Relaxed structures: F-43m GaP(110) on Pm-3m SrTiO3(100)

3 cells of GaP(110) on 4 of SrTiO3(100), with [001] along [011]; the film is strained by +1.5% and −4.3% in the plane and +0.3% along its normal. The learned potential PET-MAD placed the film on the substrate, for up to three pairs of terminations. DFT then relaxed up to 6 Å on each side of the interface, with the rest of the substrate held and the rest of the film rigid, and the same atoms of each slab alone.

The interface (30 Ga, 60 O, 30 P, 20 Sr and 20 Ti atoms), relaxed in r2SCAN+rVV10:
160
Lattice="3.902 3.902 0 -7.804 7.804 0 0 0 51.2" pbc="T T F"
O 1.948 1.948 6.824
O -1.954 5.85 6.824
O 1.948 5.85 6.824
O -1.954 9.752 6.824
Sr -3.898 3.904 7.033
Sr 0.004 3.904 7.033
Sr -7.8 7.806 7.033
Sr -3.898 7.806 7.033
Ti -1.95 1.952 8.725
Ti 1.952 1.952 8.725
Ti -5.852 5.854 8.725
Ti -1.95 5.854 8.725
O -0.001 1.949 8.771
O -1.952 3.9 8.77
O 1.95 3.9 8.77
O -3.903 5.851 8.771
O -0.001 5.851 8.771
O -5.854 7.802 8.77
O -1.952 7.802 8.77
O -3.903 9.753 8.771
O 1.95 1.949 10.736
O -1.952 5.851 10.736
O 1.95 5.851 10.736
O -1.952 9.753 10.736
Sr 0.002 0.001 10.779
Sr -3.9 3.903 10.779
Sr 0.002 3.903 10.779
Sr -3.9 7.805 10.779
Ti -1.951 1.951 12.671
O 0 1.951 12.671
Ti 1.951 1.951 12.671
O -1.951 3.902 12.671
O 1.951 3.902 12.671
Ti -5.853 5.853 12.671
O -3.902 5.853 12.671
Ti -1.951 5.853 12.671
O 0 5.853 12.671
O -5.853 7.804 12.671
O -1.951 7.804 12.671
O -3.902 9.755 12.671
Sr 0 0 14.622
O -1.951 1.951 14.622
O 1.951 1.951 14.622
Sr -3.902 3.902 14.622
Sr 0 3.902 14.622
O -5.853 5.853 14.622
O -1.951 5.853 14.622
Sr -3.902 7.804 14.622
Ti -1.951 1.951 16.573
O 0 1.951 16.573
Ti 1.951 1.951 16.573
O -1.951 3.902 16.573
O 1.951 3.902 16.573
Ti -5.853 5.853 16.573
O -3.902 5.853 16.573
Ti -1.951 5.853 16.573
O 0 5.853 16.573
O -5.853 7.804 16.573
O -1.951 7.804 16.573
O -3.902 9.755 16.573
Sr 0 0 18.524
O -1.951 1.951 18.524
O 1.951 1.951 18.524
Sr -3.902 3.902 18.524
Sr 0 3.902 18.524
O -5.853 5.853 18.524
O -1.951 5.853 18.524
Sr -3.902 7.804 18.524
O -5.868 7.796 20.343
O 0.004 1.971 20.442
O -1.974 3.928 20.371
O -3.898 5.887 20.398
Ti -1.943 1.961 20.485
Ti -1.961 5.825 20.454
Ti -5.816 5.865 20.487
O -0.033 5.852 20.501
Ti -5.838 9.722 20.453
O -3.887 9.747 20.521
O 1.961 3.897 20.559
O -1.934 7.818 20.584
Sr -7.761 7.829 22.337
O -1.966 2.191 22.354
Sr -0.022 3.926 22.365
Sr -3.853 7.779 22.408
O -5.874 9.424 22.393
O -2.154 5.703 22.505
O -5.648 6.06 22.491
Sr 0.008 7.774 22.462
O 1.952 3.961 23.858
O -3.874 9.89 24.008
O -0.044 2.067 24.12
O -0.031 5.797 24.105
O -2.009 7.787 24.142
Ti 2.053 2.129 24.191
Ti -1.805 1.922 24.302
Ti -1.78 5.746 24.382
Ti -2.023 9.528 24.398
O -2.001 3.914 24.634
O -4.076 5.949 24.927
O -5.934 8.574 25.346
P 2.479 4.77 26.714
P -0.406 7.123 26.793
P -2.785 9.825 26.835
Ga -4.407 5.548 26.857
Ga -6.928 8.208 26.879
Ga -2.087 2.998 27.225
Ga 1.485 3.783 28.647
P -3.442 6.616 28.728
Ga -3.727 8.912 28.737
P -6.009 9.289 28.738
P -0.821 4.117 28.788
Ga -1.154 6.412 28.845
P 2.41 4.697 30.643
Ga -1.765 3.093 30.697
Ga -4.402 5.722 30.677
P -0.161 7.335 30.727
Ga -6.983 8.327 30.659
P -2.795 9.911 30.666
Ga 1.469 3.764 32.603
P -0.831 4.064 32.603
Ga -1.132 6.366 32.603
P -3.432 6.666 32.603
Ga -3.733 8.967 32.603
P -6.033 9.267 32.603
Ga -1.782 3.114 34.53
P 2.421 4.715 34.53
Ga -4.384 5.715 34.53
P -0.18 7.316 34.53
Ga -6.985 8.317 34.53
P -2.781 9.917 34.53
Ga 1.469 3.764 36.457
P -0.831 4.064 36.456
Ga -1.132 6.366 36.457
P -3.432 6.666 36.456
Ga -3.733 8.967 36.457
P -6.033 9.267 36.456
Ga -1.782 3.114 38.383
P 2.421 4.715 38.383
Ga -4.384 5.715 38.383
P -0.18 7.316 38.383
Ga -6.985 8.317 38.383
P -2.781 9.917 38.383
Ga 1.461 3.751 40.281
P -0.846 4.046 40.324
Ga -1.14 6.352 40.281
P -3.447 6.647 40.324
Ga -3.741 8.954 40.281
P -6.048 9.248 40.324
P 2.424 4.709 42.211
P -0.177 7.311 42.211
P -2.779 9.912 42.211
Ga -1.775 3.111 42.311
Ga -4.376 5.712 42.311
Ga -6.978 8.314 42.311
Ga 1.198 3.486 43.742
Ga -1.403 6.087 43.742
Ga -4.004 8.689 43.742
P -0.941 3.947 44.37
P -3.543 6.548 44.37
P -6.144 9.15 44.37

The strained slab of F-43m GaP(110) alone (30 Ga and 30 P atoms), relaxed in r2SCAN+rVV10:
60
Lattice="3.902 3.902 0 -7.804 7.804 0 0 0 32" pbc="T T F"
P 2.33 4.618 7.125
P -0.272 7.218 7.125
P -2.873 9.818 7.123
Ga -2.034 2.856 7.753
Ga -4.636 5.457 7.753
Ga -7.236 8.056 7.751
Ga 1.496 3.781 9.183
Ga -1.105 6.382 9.182
Ga -3.706 8.982 9.181
P -0.808 4.079 9.281
P -3.408 6.679 9.281
P -6.01 9.279 9.281
Ga -1.768 3.12 11.211
P 2.426 4.715 11.169
Ga -4.37 5.721 11.211
P -0.175 7.315 11.169
Ga -6.972 8.321 11.211
P -2.775 9.916 11.166
Ga 1.492 3.786 13.11
P -0.808 4.085 13.11
Ga -1.109 6.387 13.11
P -3.409 6.687 13.11
Ga -3.711 8.988 13.11
P -6.011 9.288 13.11
Ga -1.76 3.135 15.037
P 2.444 4.736 15.037
Ga -4.361 5.737 15.037
P -0.158 7.337 15.037
Ga -6.962 8.338 15.037
P -2.759 9.938 15.037
Ga 1.492 3.786 16.963
P -0.808 4.085 16.963
Ga -1.109 6.387 16.963
P -3.409 6.687 16.963
Ga -3.711 8.988 16.963
P -6.011 9.288 16.963
Ga -1.76 3.135 18.89
P 2.444 4.736 18.89
Ga -4.361 5.737 18.89
P -0.158 7.337 18.89
Ga -6.962 8.338 18.89
P -2.759 9.938 18.89
Ga 1.484 3.772 20.788
P -0.823 4.067 20.831
Ga -1.117 6.373 20.788
P -3.424 6.668 20.831
Ga -3.719 8.975 20.788
P -6.026 9.27 20.831
P 2.446 4.731 22.718
P -0.155 7.332 22.718
P -2.756 9.933 22.718
Ga -1.752 3.132 22.818
Ga -4.354 5.734 22.818
Ga -6.955 8.335 22.818
Ga 1.221 3.507 24.249
Ga -1.38 6.109 24.249
Ga -3.982 8.71 24.249
P -0.919 3.968 24.877
P -3.52 6.57 24.877
P -6.121 9.171 24.877

The interface (30 Ga, 60 O, 30 P, 20 Sr and 20 Ti atoms), relaxed in r2SCAN+rVV10:
160
Lattice="3.902 3.902 0 -7.804 7.804 0 0 0 51.2" pbc="T T F"
O 0.046 1.98 6.69
O -1.913 3.937 6.684
O 1.989 3.937 6.684
O -3.856 5.881 6.69
O 0.046 5.881 6.69
O -5.815 7.839 6.684
O -1.913 7.839 6.684
O -3.856 9.783 6.69
Ti 1.89 1.905 6.778
Ti -2.012 5.806 6.778
Ti 1.89 5.806 6.778
Ti -2.012 9.708 6.778
Sr -0.035 3.886 8.518
Sr 3.867 3.886 8.518
Sr -3.937 7.787 8.518
Sr -0.035 7.787 8.518
O -1.932 1.957 8.618
O -5.834 5.859 8.618
O -1.932 5.859 8.618
O -5.834 9.761 8.618
Ti 1.908 1.948 10.586
O 0.022 1.952 10.569
O -1.923 3.902 10.569
O 1.979 3.902 10.569
Ti -1.994 5.85 10.586
Ti 1.908 5.85 10.586
O -3.88 5.854 10.569
O 0.022 5.854 10.569
O -5.825 7.804 10.569
O -1.923 7.804 10.569
O -3.88 9.756 10.569
Ti -1.994 9.752 10.586
Sr 0 0 12.508
O -1.951 1.951 12.508
O 1.951 1.951 12.508
Sr -3.902 3.902 12.508
Sr 0 3.902 12.508
O -5.853 5.853 12.508
O -1.951 5.853 12.508
Sr -3.902 7.804 12.508
Ti -1.951 1.951 14.459
O 0 1.951 14.459
Ti 1.951 1.951 14.459
O -1.951 3.902 14.459
O 1.951 3.902 14.459
Ti -5.853 5.853 14.459
O -3.902 5.853 14.459
Ti -1.951 5.853 14.459
O 0 5.853 14.459
O -5.853 7.804 14.459
O -1.951 7.804 14.459
O -3.902 9.755 14.459
Sr 0 0 16.41
O -1.951 1.951 16.41
O 1.951 1.951 16.41
Sr -3.902 3.902 16.41
Sr 0 3.902 16.41
O -5.853 5.853 16.41
O -1.951 5.853 16.41
Sr -3.902 7.804 16.41
Ti -1.951 1.951 18.361
O 0 1.951 18.361
Ti 1.951 1.951 18.361
O -1.951 3.902 18.361
O 1.951 3.902 18.361
Ti -5.853 5.853 18.361
O -3.902 5.853 18.361
Ti -1.951 5.853 18.361
O 0 5.853 18.361
O -5.853 7.804 18.361
O -1.951 7.804 18.361
O -3.902 9.755 18.361
O 1.916 2.047 20.3
Sr -0.001 3.903 20.283
Sr -3.958 3.963 20.277
O -1.853 5.813 20.308
Sr -7.743 7.752 20.276
Sr -3.887 7.815 20.289
O -1.983 9.721 20.261
O 1.902 5.825 20.359
O -3.895 5.844 22.12
O -5.846 7.812 22.114
Ti -1.937 1.968 22.17
O -0.038 1.965 22.325
Ti -5.826 5.889 22.305
O -1.933 7.809 22.265
O -3.897 9.783 22.257
O -1.928 3.862 22.364
Ti -1.956 5.878 22.368
Ti -5.827 9.755 22.35
O 1.953 3.958 22.486
O 0.056 5.864 22.512
Sr -3.894 3.967 24.091
Sr -7.757 7.848 24.096
Sr -3.902 7.817 24.083
Sr 0.017 3.893 24.23
O -2.188 5.864 24.169
O -5.751 5.963 24.153
O -5.856 9.534 24.152
O -1.568 2.189 24.971
Ga 1.999 5.767 26.771
P 2.285 3.446 26.864
P -0.319 6.054 26.853
P -2.932 8.636 26.974
Ga -3.416 10.784 27.544
Ga -0.788 8.151 27.553
P -0.902 2.866 28.771
Ga 1.401 2.652 28.883
Ga -1.115 5.168 28.876
P -3.434 5.481 29.012
Ga -3.808 7.762 28.972
P -6.088 8.138 29.009
Ga -1.796 1.973 30.797
P 2.349 3.554 30.856
Ga -4.433 4.509 30.913
P -0.216 6.116 30.853
Ga -7.062 7.14 30.91
P -2.832 8.74 30.881
Ga 1.425 2.593 32.795
P -0.875 2.893 32.795
Ga -1.176 5.194 32.795
P -3.476 5.494 32.795
Ga -3.777 7.796 32.795
P -6.077 8.095 32.795
Ga -1.826 1.943 34.722
P 2.377 3.543 34.722
Ga -4.428 4.544 34.722
P -0.224 6.144 34.722
Ga -7.029 7.145 34.722
P -2.826 8.746 34.722
Ga 1.425 2.593 36.648
P -0.875 2.893 36.648
Ga -1.176 5.194 36.648
P -3.476 5.494 36.648
Ga -3.777 7.796 36.648
P -6.077 8.095 36.648
Ga -1.826 1.943 38.575
P 2.377 3.543 38.575
Ga -4.428 4.544 38.575
P -0.224 6.144 38.575
Ga -7.029 7.145 38.575
P -2.826 8.746 38.575
Ga 1.417 2.58 40.473
P -0.889 2.874 40.516
Ga -1.184 5.181 40.473
P -3.491 5.476 40.516
Ga -3.785 7.782 40.473
P -6.092 8.077 40.516
P 2.38 3.538 42.403
P -0.221 6.139 42.403
P -2.823 8.741 42.403
Ga -1.819 1.94 42.503
Ga -4.42 4.541 42.503
Ga -7.022 7.142 42.503
Ga 1.154 2.314 43.934
Ga -1.447 4.916 43.934
Ga -4.048 7.517 43.934
P -0.985 2.776 44.562
P -3.587 5.377 44.562
P -6.188 7.978 44.562
